Relaxed structures: Fe4ZnGa3

A uniaxial stress strained Fe4ZnGa3 along [1-100]. Positive strain is tensile. Indices refer to the conventional cell of the ordered crystal (R-3m). On the cubic axes of the simpler crystal in which Zn and Ga aren't told apart, [1-100] is of the type <211>. The atoms and the rest of the lattice relaxed, so that the only stress is the imposed one.

Fe4ZnGa3 (R-3m), spin-polarized, relaxed in PBEsol:
{"group": "R-3m", "cell": {"a": 4.04, "c": 19.802}, "sites": [["Fe", "6c", 0, 0, 0.1252], ["Fe", "6c", 0, 0, 0.3751], ["Ga", "3b", 0, 0, 0.5], ["Ga", "6c", 0, 0, 0.2508], ["Zn", "3a", 0, 0, 0]]}

Fe4ZnGa3 (R-3m), -0.8% uniaxial strain along [1-100], spin-polarized, relaxed in PBEsol:
{"group": "C2/m", "cell": {"a": 6.942, "b": 4.058, "c": 6.981, "beta": 108.83}, "sites": [["Fe", "4i", 0.1246, 0.5, 0.8749], ["Fe", "4i", 0.1256, 0, 0.3755], ["Ga", "2d", 0, 0.5, 0.5], ["Ga", "4i", 0.2498, 0.5, 0.2478], ["Zn", "2a", 0, 0, 0]]}

Fe4ZnGa3 (R-3m), -1.6% uniaxial strain along [1-100], spin-polarized, relaxed in PBEsol:
{"group": "C2/m", "cell": {"a": 6.886, "b": 4.075, "c": 6.964, "beta": 108.2}, "sites": [["Fe", "4i", 0.1242, 0.5, 0.8749], ["Fe", "4i", 0.1259, 0, 0.3755], ["Ga", "2d", 0, 0.5, 0.5], ["Ga", "4i", 0.2498, 0, 0.7522], ["Zn", "2a", 0, 0, 0]]}

Fe4ZnGa3 (R-3m), -2.4% uniaxial strain along [1-100], spin-polarized, relaxed in PBEsol:
{"group": "C2/m", "cell": {"a": 6.831, "b": 4.092, "c": 6.948, "beta": 107.56}, "sites": [["Fe", "4i", 0.124, 0.5, 0.8749], ["Fe", "4i", 0.126, 0, 0.3754], ["Ga", "2d", 0, 0.5, 0.5], ["Ga", "4i", 0.2496, 0, 0.7522], ["Zn", "2a", 0, 0, 0]]}

Fe4ZnGa3 (R-3m), -2.4% uniaxial strain along [1-100], other dimensions held, spin-polarized, relaxed in PBEsol:
{"group": "C2/m", "cell": {"a": 6.83, "b": 4.04, "c": 6.983, "beta": 109.03}, "sites": [["Fe", "4i", 0.1244, 0.5, 0.875], ["Fe", "4i", 0.1255, 0, 0.3752], ["Ga", "2d", 0, 0.5, 0.5], ["Ga", "4i", 0.25, 0.5, 0.2479], ["Zn", "2a", 0, 0, 0]]}

Fe4ZnGa3 (R-3m), -2.4% uniaxial strain along [1-100], other dimensions held, spin-polarized, relaxed in r2SCAN (doubtful):
{"group": "C2/m", "cell": {"a": 7.212, "b": 4.266, "c": 7.014, "beta": 110.05}, "sites": [["Fe", "4i", 0.1222, 0.5, 0.8685], ["Fe", "4i", 0.1281, 0, 0.3818], ["Ga", "2d", 0, 0.5, 0.5], ["Ga", "4i", 0.2487, 0.5, 0.2407], ["Zn", "2a", 0, 0, 0]]}
